Relaxed structures from a DFT study of Pt on Nb's site in Nb (Im-3m)

They can include metastable forms and reference structures, such as a clean host or a free molecule. Learned potentials proposed many of the starting structures, and made any amorphous part.

A periodic cell (Nb215Pt), relaxed in r2SCAN:
216
Lattice="-9.9131 9.9131 9.9131 9.9131 -9.9131 9.9131 9.9131 9.9131 -9.9131" pbc="T T T"
Nb 8.263 8.263 -8.263
Nb 6.606 6.606 -6.606
Nb 9.913 6.617 -6.617
Nb 6.617 9.913 -6.617
Nb 4.957 4.957 -4.957
Nb 8.26 4.96 -4.96
Nb 11.566 4.96 -4.96
Nb 4.96 8.26 -4.96
Nb 8.267 8.267 -4.971
Nb 4.96 11.566 -4.96
Nb 3.307 3.307 -3.307
Nb 6.606 3.302 -3.302
Nb 9.913 3.305 -3.305
Nb 13.22 3.302 -3.302
Nb 3.302 6.606 -3.302
Nb 6.611 6.611 -3.307
Nb 9.913 6.611 -3.31
Nb 3.305 9.913 -3.305
Nb 6.611 9.913 -3.31
Nb 3.302 13.22 -3.302
Nb 8.258 1.653 -1.653
Nb 11.569 1.653 -1.653
Nb 4.953 4.953 -1.653
Nb 8.26 4.957 -1.653
Nb 11.566 4.957 -1.653
Nb 1.653 8.258 -1.653
Nb 4.957 8.26 -1.653
Nb 8.26 8.26 -1.656
Nb 1.653 11.569 -1.653
Nb 4.957 11.566 -1.653
Nb 1.65 1.65 -1.65
Nb 4.942 1.646 -1.646
Nb 14.884 1.646 -1.646
Nb 1.646 4.942 -1.646
Nb 1.646 14.884 -1.646
Pt 0 0 0
Nb 3.287 0 0
Nb 6.621 0 0
Nb 9.913 0 0
Nb 13.206 0 0
Nb 16.539 0 0
Nb 0 3.287 0
Nb 3.296 3.296 0
Nb 6.603 3.302 0
Nb 9.913 3.304 0
Nb 13.223 3.302 0
Nb 0 6.621 0
Nb 3.302 6.603 0
Nb 6.608 6.608 0
Nb 9.913 6.609 0
Nb 0 9.913 0
Nb 3.304 9.913 0
Nb 6.609 9.913 0
Nb 0 13.206 0
Nb 3.302 13.223 0
Nb 0 16.539 0
Nb 1.65 -1.65 1.65
Nb 4.942 -1.646 1.646
Nb 14.884 -1.646 1.646
Nb -1.65 1.65 1.65
Nb 1.65 1.65 1.65
Nb 4.942 1.646 1.646
Nb 14.884 1.646 1.646
Nb -1.646 4.942 1.646
Nb 1.646 4.942 1.646
Nb -1.646 14.884 1.646
Nb 1.646 14.884 1.646
Nb 8.258 -1.653 1.653
Nb 11.569 -1.653 1.653
Nb 8.258 1.653 1.653
Nb 11.569 1.653 1.653
Nb 4.953 4.953 1.653
Nb 8.26 4.957 1.653
Nb 11.566 4.957 1.653
Nb -1.653 8.258 1.653
Nb 1.653 8.258 1.653
Nb 4.957 8.26 1.653
Nb 8.26 8.26 1.656
Nb -1.653 11.569 1.653
Nb 1.653 11.569 1.653
Nb 4.957 11.566 1.653
Nb 3.307 -3.307 3.307
Nb 6.606 -3.302 3.302
Nb 9.913 -3.305 3.305
Nb 13.22 -3.302 3.302
Nb 0 0 3.287
Nb 3.296 0 3.296
Nb 6.603 0 3.302
Nb 9.913 0 3.304
Nb 13.223 0 3.302
Nb -3.307 3.307 3.307
Nb 0 3.296 3.296
Nb 3.307 3.307 3.307
Nb 6.606 3.302 3.302
Nb 9.913 3.305 3.305
Nb 13.22 3.302 3.302
Nb -3.302 6.606 3.302
Nb 0 6.603 3.302
Nb 3.302 6.606 3.302
Nb 6.611 6.611 3.307
Nb 9.913 6.611 3.31
Nb -3.305 9.913 3.305
Nb 0 9.913 3.304
Nb 3.305 9.913 3.305
Nb 6.611 9.913 3.31
Nb -3.302 13.22 3.302
Nb 0 13.223 3.302
Nb 3.302 13.22 3.302
Nb 1.646 -1.646 4.942
Nb -1.646 1.646 4.942
Nb 1.646 1.646 4.942
Nb 4.957 -4.957 4.957
Nb 8.26 -4.96 4.96
Nb 11.566 -4.96 4.96
Nb 4.953 -1.653 4.953
Nb 8.26 -1.653 4.957
Nb 11.566 -1.653 4.957
Nb 4.953 1.653 4.953
Nb 8.26 1.653 4.957
Nb 11.566 1.653 4.957
Nb -4.957 4.957 4.957
Nb -1.653 4.953 4.953
Nb 1.653 4.953 4.953
Nb 4.957 4.957 4.957
Nb 8.26 4.96 4.96
Nb 11.566 4.96 4.96
Nb -4.96 8.26 4.96
Nb -1.653 8.26 4.957
Nb 1.653 8.26 4.957
Nb 4.96 8.26 4.96
Nb 8.267 8.267 4.971
Nb -4.96 11.566 4.96
Nb -1.653 11.566 4.957
Nb 1.653 11.566 4.957
Nb 4.96 11.566 4.96
Nb 6.606 -6.606 6.606
Nb 9.913 -6.617 6.617
Nb 3.302 -3.302 6.606
Nb 6.611 -3.307 6.611
Nb 9.913 -3.31 6.611
Nb 0 0 6.621
Nb 3.302 0 6.603
Nb 6.608 0 6.608
Nb 9.913 0 6.609
Nb -3.302 3.302 6.606
Nb 0 3.302 6.603
Nb 3.302 3.302 6.606
Nb 6.611 3.307 6.611
Nb 9.913 3.31 6.611
Nb -6.606 6.606 6.606
Nb -3.307 6.611 6.611
Nb 0 6.608 6.608
Nb 3.307 6.611 6.611
Nb 6.606 6.606 6.606
Nb 9.913 6.617 6.617
Nb -6.617 9.913 6.617
Nb -3.31 9.913 6.611
Nb 0 9.913 6.609
Nb 3.31 9.913 6.611
Nb 6.617 9.913 6.617
Nb 8.263 -8.263 8.263
Nb 4.96 -4.96 8.26
Nb 8.267 -4.971 8.267
Nb 1.653 -1.653 8.258
Nb 4.957 -1.653 8.26
Nb 8.26 -1.656 8.26
Nb -1.653 1.653 8.258
Nb 1.653 1.653 8.258
Nb 4.957 1.653 8.26
Nb 8.26 1.656 8.26
Nb -4.96 4.96 8.26
Nb -1.653 4.957 8.26
Nb 1.653 4.957 8.26
Nb 4.96 4.96 8.26
Nb 8.267 4.971 8.267
Nb -8.263 8.263 8.263
Nb -4.971 8.267 8.267
Nb -1.656 8.26 8.26
Nb 1.656 8.26 8.26
Nb 4.971 8.267 8.267
Nb 8.263 8.263 8.263
Nb 6.617 -6.617 9.913
Nb 3.305 -3.305 9.913
Nb 6.611 -3.31 9.913
Nb 0 0 9.913
Nb 3.304 0 9.913
Nb 6.609 0 9.913
Nb -3.305 3.305 9.913
Nb 0 3.304 9.913
Nb 3.305 3.305 9.913
Nb 6.611 3.31 9.913
Nb -6.617 6.617 9.913
Nb -3.31 6.611 9.913
Nb 0 6.609 9.913
Nb 3.31 6.611 9.913
Nb 6.617 6.617 9.913
Nb 4.96 -4.96 11.566
Nb 1.653 -1.653 11.569
Nb 4.957 -1.653 11.566
Nb -1.653 1.653 11.569
Nb 1.653 1.653 11.569
Nb 4.957 1.653 11.566
Nb -4.96 4.96 11.566
Nb -1.653 4.957 11.566
Nb 1.653 4.957 11.566
Nb 4.96 4.96 11.566
Nb 3.302 -3.302 13.22
Nb 0 0 13.206
Nb 3.302 0 13.223
Nb -3.302 3.302 13.22
Nb 0 3.302 13.223
Nb 3.302 3.302 13.22
Nb 1.646 -1.646 14.884
Nb -1.646 1.646 14.884
Nb 1.646 1.646 14.884
Nb 0 0 16.539
